Relaxed structures: Fm-3m TaC(100) on Im-3m W(100)

5 cells of TaC(100) on 5 of W(100), with [03-1] along [02-1]; the film is strained by +0.3% and +0.3% in the plane and +0.2% along its normal. The learned potential PET-MAD placed the film on the substrate, for up to three pairs of terminations. DFT then relaxed up to 6 Å on each side of the interface, with the rest of the substrate held and the rest of the film rigid, and the same atoms of each slab alone.

The interface (30 C, 30 Ta and 40 W atoms), relaxed in r2SCAN+rVV10:
100
Lattice="3.1589 6.3177 0 -6.3177 3.1589 0 0 0 38.4" pbc="T T F"
W -1.573 1.579 7.07
W -4.732 4.738 7.07
W -1.573 4.738 7.07
W 1.586 4.738 7.07
W -1.573 7.897 7.07
W -6.315 3.159 8.465
W -3.156 3.159 8.465
W 0.002 3.159 8.465
W -3.156 6.318 8.465
W 0.002 6.318 8.465
W -1.579 1.58 10.115
W -4.738 4.738 10.115
W -1.579 4.738 10.115
W 1.58 4.738 10.115
W -1.579 7.897 10.115
W 0 0 11.659
W -3.159 3.159 11.659
W 0 3.159 11.659
W -3.159 6.318 11.659
W 0 6.318 11.659
W -1.575 1.582 13.25
W -1.583 4.737 13.25
W -4.738 4.739 13.26
W 1.58 4.741 13.255
W -1.579 7.896 13.255
W -3.159 3.149 14.847
W -6.303 3.157 14.814
W 0 3.171 14.847
W -3.173 6.322 14.813
W 0 6.319 14.83
W -1.525 1.542 16.401
W -1.633 4.779 16.401
W 1.608 4.751 16.422
W -1.608 7.887 16.421
W -4.737 4.74 16.45
W -2.949 2.869 18.007
W -6.226 3.224 17.994
W -0.212 3.451 18.005
W -3.249 6.258 17.994
W 0.002 6.321 18.013
C -1.578 3.167 19.852
C 0.887 5.06 19.923
C -0.881 7.594 19.917
C -5.998 3.773 20.113
C -3.473 5.72 20.114
Ta -1.829 1.004 20.201
Ta -1.323 5.33 20.202
Ta 0.719 2.803 20.336
Ta -3.873 3.533 20.335
Ta -3.157 7.905 20.317
Ta 0.294 0.634 22.406
C -1.889 0.96 22.378
C 0.636 2.856 22.436
Ta -1.577 3.168 22.363
C -3.789 3.481 22.436
Ta 0.919 5.074 22.357
C -1.264 5.376 22.378
Ta -3.447 5.702 22.406
Ta -0.913 7.58 22.357
C -3.156 7.906 22.413
C 0.315 0.638 24.616
Ta -1.9 0.958 24.6
Ta 0.633 2.854 24.591
C -1.577 3.168 24.594
Ta -3.786 3.483 24.591
C 0.948 5.067 24.593
Ta -1.254 5.379 24.599
C -3.468 5.698 24.616
C -0.943 7.587 24.593
Ta -3.156 7.907 24.596
Ta 0.318 0.641 26.827
C -1.893 0.957 26.827
C 0.634 2.853 26.827
Ta -1.577 3.169 26.827
C -3.788 3.484 26.827
Ta 0.95 5.064 26.827
C -1.261 5.38 26.827
Ta -3.472 5.696 26.827
Ta -0.945 7.591 26.827
C -3.156 7.907 26.827
Ta -1.894 0.957 28.998
Ta 0.633 2.852 28.998
Ta -3.789 3.484 28.998
Ta -1.262 5.379 28.998
Ta -3.157 7.906 28.998
C 0.316 0.641 29.074
C -1.579 3.168 29.074
C 0.948 5.063 29.074
C -3.475 5.695 29.074
C -0.947 7.591 29.074
Ta 0.321 0.644 31.131
Ta -1.575 3.171 31.131
Ta 0.952 5.067 31.131
Ta -3.47 5.699 31.131
Ta -0.943 7.594 31.131
C -1.891 0.958 31.351
C 0.636 2.854 31.351
C -3.786 3.485 31.351
C -1.259 5.381 31.351
C -3.154 7.908 31.351

The strained slab of Fm-3m TaC(100) alone (30 C and 30 Ta atoms), relaxed in r2SCAN+rVV10:
60
Lattice="3.1589 6.3177 0 -6.3177 3.1589 0 0 0 25.6" pbc="T T F"
C 0.322 0.661 7.197
C -1.573 3.188 7.197
C 0.954 5.083 7.197
C -3.469 5.715 7.197
C -0.942 7.611 7.197
Ta -1.889 0.977 7.378
Ta 0.638 2.872 7.378
Ta -3.784 3.504 7.378
Ta -1.257 5.399 7.378
Ta -3.153 7.926 7.378
C -1.889 0.977 9.439
C 0.638 2.872 9.439
C -3.784 3.504 9.439
C -1.257 5.399 9.439
C -3.153 7.927 9.439
Ta 0.322 0.661 9.509
Ta -1.573 3.188 9.509
Ta 0.954 5.083 9.509
Ta -3.469 5.715 9.509
Ta -0.942 7.611 9.509
C 0.322 0.661 11.712
Ta -1.89 0.978 11.66
Ta 0.638 2.873 11.66
C -1.573 3.188 11.712
Ta -3.785 3.504 11.66
C 0.954 5.083 11.712
Ta -1.257 5.399 11.66
C -3.469 5.715 11.712
C -0.942 7.611 11.712
Ta -3.153 7.926 11.66
Ta 0.322 0.661 13.909
C -1.889 0.977 13.909
C 0.638 2.872 13.909
Ta -1.573 3.188 13.909
C -3.785 3.504 13.909
Ta 0.954 5.083 13.909
C -1.258 5.399 13.909
Ta -3.469 5.715 13.909
Ta -0.942 7.611 13.909
C -3.153 7.926 13.909
Ta -1.89 0.976 16.08
Ta 0.637 2.872 16.08
Ta -3.786 3.503 16.08
Ta -1.259 5.399 16.08
Ta -3.154 7.926 16.08
C 0.319 0.661 16.157
C -1.576 3.188 16.157
C 0.951 5.083 16.157
C -3.471 5.715 16.157
C -0.944 7.61 16.157
Ta 0.324 0.664 18.213
Ta -1.571 3.191 18.213
Ta 0.956 5.086 18.213
Ta -3.467 5.718 18.213
Ta -0.94 7.613 18.213
C -1.887 0.978 18.433
C 0.64 2.873 18.433
C -3.783 3.505 18.433
C -1.256 5.4 18.433
C -3.151 7.927 18.433
